Relaxed surfaces of AlAsGe2O8 (Immm)

Miller indices refer to the conventional cell with roughly a = 6.2 Å, b = 6.2 Å, c = 5.7 Å. A slab's termination, or an adsorbate's site, needn't be the most stable one. Unless it was free, the lattice is the bulk crystal's, which may come from another functional.

A (010) slab (4 Al, 4 As, 8 Ge and 32 O atoms), relaxed in r2SCAN:
48
Lattice="5.6983 0 0 0 6.1985 0 0 0 25.6092" pbc="T T F"
O 1.498 0 6.879
O 4.2 0 6.879
Al 0 0 7.931
As 2.849 0 7.917
O 0 1.925 7.973
O 2.849 1.952 8.048
O 2.849 4.246 8.048
O 0 4.274 7.973
Ge 1.385 3.099 8.309
Ge 4.314 3.099 8.309
O 1.448 0 9.276
O 4.25 0 9.276
O 1.367 3.099 10.113
O 4.331 3.099 10.113
Ge 1.479 0 11.125
Ge 4.219 0 11.125
O 2.849 1.237 11.223
O 2.849 4.962 11.223
O 0 1.212 11.252
Al 2.849 3.099 11.335
O 0 4.987 11.252
As 0 3.099 11.362
O 1.378 3.099 12.49
O 4.32 3.099 12.49
O 1.471 0 13.119
O 4.227 0 13.119
As 2.849 0 14.247
Al 0 0 14.275
O 0 1.863 14.386
O 2.849 1.888 14.357
O 0 4.336 14.386
O 2.849 4.311 14.357
Ge 1.37 3.099 14.485
Ge 4.328 3.099 14.485
O 1.482 0 15.496
O 4.217 0 15.496
O 1.401 3.099 16.333
O 4.297 3.099 16.333
Ge 1.464 0 17.301
Ge 4.234 0 17.301
O 0 1.147 17.561
O 2.849 1.174 17.636
O 2.849 5.024 17.636
O 0 5.051 17.561
As 0 3.099 17.692
Al 2.849 3.099 17.678
O 1.351 3.099 18.73
O 4.347 3.099 18.73

A (110) slab (3 Al, 3 As, 6 Ge and 24 O atoms), relaxed in r2SCAN with the first 15 atoms held:
36
Lattice="5.2314 0 0 -2.128 4.779 0 0 0 26.5972" pbc="T T F"
O 4.109 0.729 10.862
O 1.492 0.788 11.347
O 2.99 3.095 11.347
Al 5.217 0.01 12.185
As 1.537 2.399 12.185
O 0.084 1.703 13.023
O 1.582 4.01 13.023
O 2.664 1.667 13.532
O -1.035 4.07 13.509
Ge -1.053 2.448 14.379
Ge 0.439 4.745 14.379
O 4.082 0.746 15.227
O 0.422 3.123 15.25
O 1.431 0.711 15.735
O 3.036 3.183 15.735
O 1.234 0.807 6.863
O 2.868 3.324 6.863
Al 1.602 2.357 7.814
As -2.056 4.732 7.805
O -0.067 1.709 8.573
O 1.515 4.145 8.573
O 2.612 1.701 9.151
O -1.069 4.092 9.181
Ge 2.639 0.053 9.991
Ge 4.128 2.346 9.991
O 0.4 3.137 10.841
As 5.22 0.007 16.571
Al 1.528 2.405 16.578
O -0.019 1.657 17.378
O 1.582 4.123 17.378
O -1.136 4.135 17.93
O 2.534 1.752 18.027
Ge 2.693 0.003 18.761
Ge 4.196 2.318 18.761
O 0.163 3.291 19.694
O 3.924 0.849 19.771

A (100) slab (4 Al, 4 As, 8 Ge and 32 O atoms), relaxed in r2SCAN:
48
Lattice="5.6983 0 0 0 6.2111 0 0 0 25.6776" pbc="T T F"
O 0 0 6.811
O 2.849 0 6.97
Ge 1.361 0 7.96
Ge 4.338 0 7.96
O 1.372 1.968 8.054
O 4.326 1.968 8.054
O 1.372 4.243 8.054
O 4.326 4.243 8.054
Al 2.849 3.106 8.333
As 0 3.106 8.352
O 0 0 9.306
O 2.849 0 9.376
O 0 3.106 10.115
O 2.849 3.106 10.115
Al 0 0 11.174
As 2.849 0 11.156
O 1.464 1.197 11.271
O 4.234 1.197 11.271
O 1.464 5.014 11.271
O 4.234 5.014 11.271
Ge 1.482 3.106 11.385
Ge 4.216 3.106 11.385
O 0 3.106 12.517
O 2.849 3.106 12.583
O 0 0 13.095
O 2.849 0 13.161
Ge 1.367 0 14.292
Ge 4.332 0 14.292
O 1.385 1.908 14.406
O 4.313 1.908 14.406
O 1.385 4.303 14.406
O 4.313 4.303 14.406
As 0 3.106 14.521
Al 2.849 3.106 14.504
O 0 0 15.562
O 2.849 0 15.563
O 0 3.106 16.302
O 2.849 3.106 16.371
Al 0 0 17.344
As 2.849 0 17.326
O 1.477 1.138 17.624
O 4.221 1.138 17.624
O 1.477 5.074 17.624
O 4.221 5.074 17.624
Ge 1.488 3.106 17.718
Ge 4.21 3.106 17.718
O 0 3.106 18.707
O 2.849 3.106 18.866

A (130) slab (6 Al, 6 As, 12 Ge and 48 O atoms), relaxed in r2SCAN with the first 32 atoms held:
72
Lattice="5.6983 0 0 -2.8491 9.8027 0 0 0 26.2353" pbc="T T F"
O 2.849 3.729 10.887
O 0 3.76 10.898
O -1.375 8.211 11.134
O 1.375 8.211 11.134
Ge 1.48 4.895 11.277
Ge 4.219 4.895 11.277
O 1.375 1.58 11.42
O 4.323 1.58 11.42
O 0 6.031 11.656
O 2.849 6.062 11.667
As 0 7.835 12.259
Al 2.849 7.835 12.259
O 0 9.639 12.862
O 2.849 9.608 12.851
O 1.474 4.287 13.097
O 4.224 4.287 13.097
Ge 1.369 0.972 13.241
Ge 4.329 0.972 13.241
O -1.375 7.459 13.384
O 1.375 7.459 13.384
O 0 2.138 13.63
O 2.849 2.107 13.62
Al 0 3.912 14.223
As 2.849 3.912 14.223
O 0 5.685 14.815
O 2.849 5.716 14.825
O 1.375 0.364 15.061
O 4.323 0.364 15.061
Ge -1.369 6.851 15.205
Ge 1.369 6.851 15.205
O 1.474 3.536 15.348
O 4.224 3.536 15.348
O 0 1.737 6.796
O 2.849 1.849 6.796
O -1.502 6.245 7.205
O 1.502 6.245 7.205
Ge 1.382 2.763 7.365
Ge 4.316 2.763 7.365
O 0 4.041 7.498
O 2.849 4.019 7.66
As 2.849 5.77 8.139
Al 0 5.846 8.171
O 0 7.794 8.749
O 2.849 7.881 8.804
O 1.37 2.341 9.183
O 4.328 2.341 9.183
Ge -1.39 8.784 9.402
Ge 1.39 8.784 9.402
O -1.448 5.502 9.483
O 1.448 5.502 9.483
O 2.849 0.219 9.565
O 0 0.23 9.659
As 0 1.993 10.311
Al 2.849 1.993 10.294
O 2.849 7.945 15.519
O 0 7.993 15.584
As 2.849 9.636 16.261
Al 0 9.709 16.285
O 2.849 1.773 16.995
O 0 1.873 17.005
O -1.402 6.25 17.01
O 1.402 6.25 17.01
Ge 1.461 2.962 17.071
Ge 4.237 2.962 17.071
O -1.508 9.389 17.311
O 1.508 9.389 17.311
O 0 4.065 17.736
O 2.849 4.005 17.786
As 0 5.843 18.238
Al 2.849 5.842 18.225
O -1.35 5.865 19.311
O 1.35 5.865 19.311
